Relaxed structures: R-3m NaErS2(10-14) on P-4m2 AlGaAs2(100) [zincblende (110)]

3 cells of NaErS2(10-14) on 4 of AlGaAs2(100), with [20-2-1] along [010]; the film is strained by +0.5% and −3.4% in the plane and +0.9% along its normal. The learned potential PET-MAD placed the film on the substrate, for up to three pairs of terminations. DFT then relaxed up to 6 Å on each side of the interface, with the rest of the substrate held and the rest of the film rigid, and the same atoms of each slab alone.

The interface (24 Al, 48 As, 21 Er, 24 Ga, 21 Na and 42 S atoms), relaxed in r2SCAN+rVV10:
180
Lattice="7.9918 0 0 0 11.3438 0 0 0 56" pbc="T T F"
As 1.995 4.082 6.968
As 5.991 4.082 6.968
As 1.995 9.754 6.968
As 5.991 9.754 6.968
Ga 3.993 5.254 7.66
Ga 7.989 5.254 7.66
Ga 3.993 10.925 7.66
Ga 7.989 10.925 7.66
Al 1.998 2.847 9.099
Al 5.994 2.847 9.099
Al 1.998 8.518 9.099
Al 5.994 8.518 9.099
As 3.994 1.431 9.217
As 7.99 1.431 9.217
As 3.994 7.103 9.217
As 7.99 7.103 9.217
As 2.001 4.216 11.171
As 5.997 4.216 11.171
Ga 0.004 5.654 11.215
Ga 3.999 5.654 11.215
As 2.001 9.888 11.171
As 5.997 9.888 11.171
Ga 0.004 11.325 11.215
Ga 3.999 11.325 11.215
As 0 1.421 13.193
As 3.996 1.421 13.193
Al 1.998 2.836 13.193
Al 5.994 2.836 13.193
As 0 7.093 13.193
As 3.996 7.093 13.193
Al 1.998 8.508 13.193
Al 5.994 8.508 13.193
Ga 0 0 15.191
Ga 3.996 0 15.191
As 1.998 4.251 15.191
As 5.994 4.251 15.191
Ga 0 5.672 15.191
Ga 3.996 5.672 15.191
As 1.998 9.923 15.191
As 5.994 9.923 15.191
As 0 1.421 17.189
As 3.996 1.421 17.189
Al 1.998 2.836 17.189
Al 5.994 2.836 17.189
As 0 7.093 17.189
As 3.996 7.093 17.189
Al 1.998 8.508 17.189
Al 5.994 8.508 17.189
Ga 0 0 19.187
Ga 3.996 0 19.187
As 1.998 4.251 19.187
As 5.994 4.251 19.187
Ga 0 5.672 19.187
Ga 3.996 5.672 19.187
As 1.998 9.923 19.187
As 5.994 9.923 19.187
As 0 1.421 21.185
As 3.996 1.421 21.185
Al 1.998 2.836 21.185
Al 5.994 2.836 21.185
As 0 7.093 21.185
As 3.996 7.093 21.185
Al 1.998 8.508 21.185
Al 5.994 8.508 21.185
Ga 0 0 23.183
Ga 3.996 0 23.183
As 1.998 4.251 23.183
As 5.994 4.251 23.183
Ga 0 5.672 23.183
Ga 3.996 5.672 23.183
As 1.998 9.923 23.183
As 5.994 9.923 23.183
Al 5.984 2.784 25.138
As 3.996 7.138 25.143
As 7.981 7.142 25.133
As 0 1.38 25.202
As 3.986 1.378 25.186
Al 1.998 2.798 25.166
Al 1.996 8.557 25.242
Al 5.983 8.573 25.256
Ga 0.006 5.609 27.007
As 2.006 4.25 27.121
As 5.974 4.257 27.083
Ga 3.981 5.693 27.089
Ga 0.012 11.334 27.242
Ga 3.958 0.07 27.272
As 2.007 9.912 27.354
As 5.962 9.965 27.361
Al 5.941 2.532 28.753
As 7.958 6.945 28.975
Al 2.002 2.944 29.177
As 4.01 6.841 29.171
Al 2.026 8.191 29.187
Al 5.948 8.231 29.167
As 0.03 1.405 29.3
As 3.921 1.399 29.337
S 1.848 4.373 31.145
S 1.909 8.487 31.544
Er 0.039 6.399 31.681
S 6.152 8.478 31.691
Na 3.982 10.45 31.682
Na 3.995 6.358 31.907
Er 0.086 10.452 31.892
Er 0.035 2.587 31.991
Na 3.999 2.654 32.022
S 6.152 4.531 31.952
S 1.942 0.83 32.235
S 6.08 0.799 32.175
S 0.027 6.507 34.434
S 7.98 10.217 34.591
S 0.009 2.731 34.687
Er 6.118 4.596 34.674
Na 2.107 8.408 34.655
Er 6.088 8.381 34.659
Er 6.101 0.805 34.761
S 4.201 2.732 34.845
Na 2.089 4.58 34.789
S 4.187 6.486 34.764
S 4.207 10.24 34.825
Na 2.089 0.798 34.864
S 6.107 0.793 37.429
S 6.107 4.574 37.429
S 6.107 8.356 37.429
Na 0.183 2.715 37.526
Er 4.182 2.713 37.526
Na 0.183 6.496 37.526
Er 4.182 6.494 37.526
Na 0.183 10.277 37.526
Er 4.182 10.275 37.526
S 2.253 0.855 37.624
S 2.253 4.637 37.624
S 2.253 8.418 37.624
S 4.172 2.684 40.242
S 4.172 6.465 40.242
S 4.172 10.246 40.242
Er 2.247 0.822 40.34
Na 6.24 0.824 40.339
Er 2.247 4.603 40.34
Na 6.24 4.605 40.339
Er 2.247 8.385 40.34
Na 6.24 8.386 40.339
S 0.318 2.746 40.437
S 0.318 6.527 40.437
S 0.318 10.308 40.437
S 2.237 0.793 43.055
S 2.237 4.574 43.055
S 2.237 8.356 43.055
Er 0.312 2.713 43.152
Na 4.305 2.715 43.152
Er 0.312 6.494 43.152
Na 4.305 6.496 43.152
Er 0.312 10.275 43.152
Na 4.305 10.277 43.152
S 6.375 0.855 43.25
S 6.375 4.637 43.25
S 6.375 8.418 43.25
S 0.284 2.724 45.91
S 0.284 6.506 45.91
S 0.284 10.287 45.91
Na 2.334 0.832 46.02
Er 6.367 0.833 46.016
S 4.415 2.724 46.027
Na 2.334 4.613 46.02
Er 6.367 4.614 46.016
S 4.415 6.505 46.027
Na 2.334 8.394 46.02
Er 6.367 8.395 46.016
S 4.415 10.286 46.027
Er 4.284 2.722 48.683
Er 4.284 6.503 48.683
Er 4.284 10.285 48.683
S 6.242 0.831 48.759
Na 0.409 2.723 48.841
S 6.242 4.612 48.759
Na 0.409 6.504 48.841
S 6.242 8.394 48.759
Na 0.409 10.285 48.841
S 2.475 0.831 48.989
S 2.475 4.612 48.989
S 2.475 8.393 48.989

The strained slab of R-3m NaErS2(10-14) alone (21 Er, 21 Na and 42 S atoms), relaxed in r2SCAN+rVV10:
84
Lattice="7.9918 0 0 0 11.3438 0 0 0 30.72" pbc="T T F"
S 1.894 0.803 6.774
S 1.894 4.584 6.774
S 1.894 8.365 6.773
Na 3.992 2.694 6.884
Na 3.992 6.475 6.881
Na 3.992 10.256 6.88
S 6.178 0.803 6.998
S 6.178 4.584 6.998
S 6.178 8.365 6.998
Er 0.115 2.693 7.097
Er 0.115 6.475 7.097
Er 0.115 10.256 7.097
Na 2.095 0.805 9.698
Er 6.049 0.802 9.719
S 7.977 2.693 9.704
Na 2.094 4.586 9.699
Er 6.049 4.584 9.719
S 7.977 6.475 9.704
Na 2.095 8.367 9.698
Er 6.049 8.365 9.719
S 7.977 10.256 9.704
S 4.168 2.694 9.825
S 4.168 6.475 9.825
S 4.168 10.257 9.825
S 6.055 0.783 12.45
Na 0.132 2.704 12.547
Er 4.13 2.702 12.548
S 6.055 4.564 12.45
Na 0.132 6.486 12.547
Er 4.13 6.484 12.548
S 6.055 8.345 12.45
Na 0.132 10.267 12.547
Er 4.13 10.265 12.548
S 2.201 0.845 12.646
S 2.201 4.626 12.646
S 2.201 8.408 12.646
S 4.12 2.673 15.263
S 4.12 6.455 15.263
S 4.12 10.236 15.263
Er 2.195 0.812 15.361
Na 6.189 0.814 15.36
Er 2.195 4.593 15.361
Na 6.189 4.595 15.36
Er 2.195 8.374 15.361
Na 6.189 8.376 15.36
S 0.266 2.736 15.459
S 0.266 6.517 15.459
S 0.266 10.298 15.459
S 2.185 0.783 18.076
S 2.185 4.564 18.076
S 2.185 8.345 18.076
Er 0.26 2.702 18.174
Na 4.254 2.704 18.173
Er 0.26 6.484 18.174
Na 4.254 6.486 18.173
Er 0.26 10.265 18.174
Na 4.254 10.267 18.173
S 6.323 0.845 18.271
S 6.323 4.626 18.271
S 6.323 8.408 18.271
S 0.232 2.714 20.931
S 0.232 6.495 20.931
S 0.232 10.277 20.931
Na 2.282 0.822 21.042
Er 6.315 0.822 21.037
S 4.363 2.713 21.049
Na 2.282 4.603 21.042
Er 6.315 4.603 21.037
S 4.363 6.495 21.049
Na 2.282 8.384 21.042
Er 6.315 8.385 21.037
S 4.363 10.276 21.049
Er 4.232 2.712 23.705
Er 4.232 6.493 23.705
Er 4.232 10.274 23.705
S 6.19 0.821 23.78
S 6.19 4.602 23.78
S 6.19 8.383 23.78
Na 0.357 2.713 23.862
Na 0.357 6.494 23.862
Na 0.357 10.275 23.862
S 2.424 0.821 24.01
S 2.424 4.602 24.01
S 2.424 8.383 24.01

The interface (24 Al, 48 As, 21 Er, 24 Ga, 21 Na and 42 S atoms), relaxed in r2SCAN+rVV10:
180
Lattice="7.9918 0 0 0 11.3438 0 0 0 56" pbc="T T F"
As 3.987 1.241 6.868
As 7.983 1.241 6.868
As 3.987 6.913 6.868
As 7.983 6.913 6.868
Al 1.989 2.427 7.525
Al 5.985 2.427 7.525
Al 1.989 8.099 7.525
Al 5.985 8.099 7.525
Ga 0 0.022 9.015
Ga 3.996 0.022 9.015
Ga 0 5.694 9.015
Ga 3.996 5.694 9.015
As 1.997 4.26 9.107
As 5.993 4.26 9.107
As 1.997 9.932 9.107
As 5.993 9.932 9.107
As 3.993 1.405 11.082
As 7.989 1.405 11.082
Al 1.996 2.828 11.107
Al 5.992 2.828 11.107
As 3.993 7.076 11.082
As 7.989 7.076 11.082
Al 1.996 8.499 11.107
Al 5.992 8.499 11.107
Ga 0 0 13.093
Ga 3.996 0 13.093
As 1.998 4.251 13.093
As 5.994 4.251 13.093
Ga 0 5.672 13.093
Ga 3.996 5.672 13.093
As 1.998 9.923 13.093
As 5.994 9.923 13.093
As 0 1.421 15.091
As 3.996 1.421 15.091
Al 1.998 2.836 15.091
Al 5.994 2.836 15.091
As 0 7.093 15.091
As 3.996 7.093 15.091
Al 1.998 8.508 15.091
Al 5.994 8.508 15.091
Ga 0 0 17.089
Ga 3.996 0 17.089
As 1.998 4.251 17.089
As 5.994 4.251 17.089
Ga 0 5.672 17.089
Ga 3.996 5.672 17.089
As 1.998 9.923 17.089
As 5.994 9.923 17.089
As 0 1.421 19.087
As 3.996 1.421 19.087
Al 1.998 2.836 19.087
Al 5.994 2.836 19.087
As 0 7.093 19.087
As 3.996 7.093 19.087
Al 1.998 8.508 19.087
Al 5.994 8.508 19.087
Ga 0 0 21.085
Ga 3.996 0 21.085
As 1.998 4.251 21.085
As 5.994 4.251 21.085
Ga 0 5.672 21.085
Ga 3.996 5.672 21.085
As 1.998 9.923 21.085
As 5.994 9.923 21.085
As 0 1.421 23.083
As 3.996 1.421 23.083
Al 1.998 2.836 23.083
Al 5.994 2.836 23.083
As 0 7.093 23.083
As 3.996 7.093 23.083
Al 1.998 8.508 23.083
Al 5.994 8.508 23.083
Ga 7.984 11.276 25.032
As 1.998 4.289 25.059
As 5.983 4.293 25.055
Ga 3.991 5.727 25.145
Ga 7.985 5.704 25.085
As 2.01 9.876 25.113
As 5.971 9.876 25.102
Ga 3.994 11.319 25.073
As 4.005 1.425 27.042
As 7.971 1.435 26.955
Al 2.002 2.787 26.981
Al 5.98 2.846 27.016
As 7.971 7.186 27.098
Al 2.045 8.526 27.191
Al 5.928 8.576 27.205
As 3.999 7.046 27.274
Ga 7.932 5.312 28.597
Ga 7.932 11.053 28.618
As 1.911 4.039 29.031
Ga 4.004 0.035 29.052
As 6.056 3.977 29.146
Ga 4.009 5.264 29.08
As 1.995 9.929 29.197
As 5.956 9.881 29.273
S 3.87 1.346 31.15
S 3.944 5.337 31.596
Er 2.038 3.326 31.812
Na 6.066 3.289 31.933
Na 6.052 7.214 31.908
S 0.196 1.407 32.013
Er 2.095 10.807 31.988
Na 6.034 10.866 32.045
S 0.21 5.288 32.066
Er 2.119 7.202 32.151
S 0.171 8.978 32.191
S 3.966 9.01 32.152
S 2.115 3.334 34.548
Er 0.187 1.451 34.745
S 2.073 10.926 34.708
Er 0.164 5.218 34.762
Na 4.183 5.238 34.78
S 2.075 7.093 34.77
Er 0.161 9.02 34.826
Na 4.154 1.432 34.88
S 6.248 3.326 34.863
S 6.267 7.106 34.911
Na 4.163 9.012 34.867
S 6.261 10.925 34.906
S 0.179 1.467 37.513
S 0.179 5.249 37.513
S 0.179 9.03 37.513
Na 2.248 3.327 37.61
Er 6.246 3.329 37.611
Na 2.248 7.108 37.61
Er 6.246 7.11 37.611
Na 2.248 10.89 37.61
Er 6.246 10.892 37.611
S 4.317 1.405 37.709
S 4.317 5.186 37.709
S 4.317 8.968 37.709
S 6.236 3.358 40.326
S 6.236 7.139 40.326
S 6.236 10.921 40.326
Na 0.313 1.437 40.423
Er 4.311 1.438 40.424
Na 0.313 5.218 40.423
Er 4.311 5.22 40.424
Na 0.313 8.999 40.423
Er 4.311 9.001 40.424
S 2.382 3.296 40.521
S 2.382 7.077 40.521
S 2.382 10.858 40.521
S 4.301 1.467 43.139
S 4.301 5.249 43.139
S 4.301 9.03 43.139
Er 2.376 3.329 43.237
Na 6.369 3.327 43.236
Er 2.376 7.11 43.237
Na 6.369 7.108 43.236
Er 2.376 10.892 43.237
Na 6.369 10.89 43.236
S 0.447 1.405 43.335
S 0.447 5.186 43.335
S 0.447 8.968 43.335
S 2.348 3.317 45.994
S 2.348 7.099 45.994
S 2.348 10.88 45.994
Er 0.439 1.428 46.1
Na 4.398 1.429 46.105
S 6.479 3.318 46.111
Er 0.439 5.209 46.1
Na 4.398 5.21 46.105
S 6.479 7.099 46.111
Er 0.439 8.991 46.1
Na 4.398 8.991 46.105
S 6.479 10.881 46.111
S 0.314 1.429 48.843
Er 6.348 3.32 48.768
S 0.314 5.211 48.843
Er 6.348 7.101 48.768
S 0.314 8.992 48.843
Er 6.348 10.882 48.768
Na 2.473 3.319 48.925
Na 2.473 7.1 48.925
Na 2.473 10.881 48.925
S 4.539 1.43 49.073
S 4.539 5.211 49.073
S 4.539 8.992 49.073
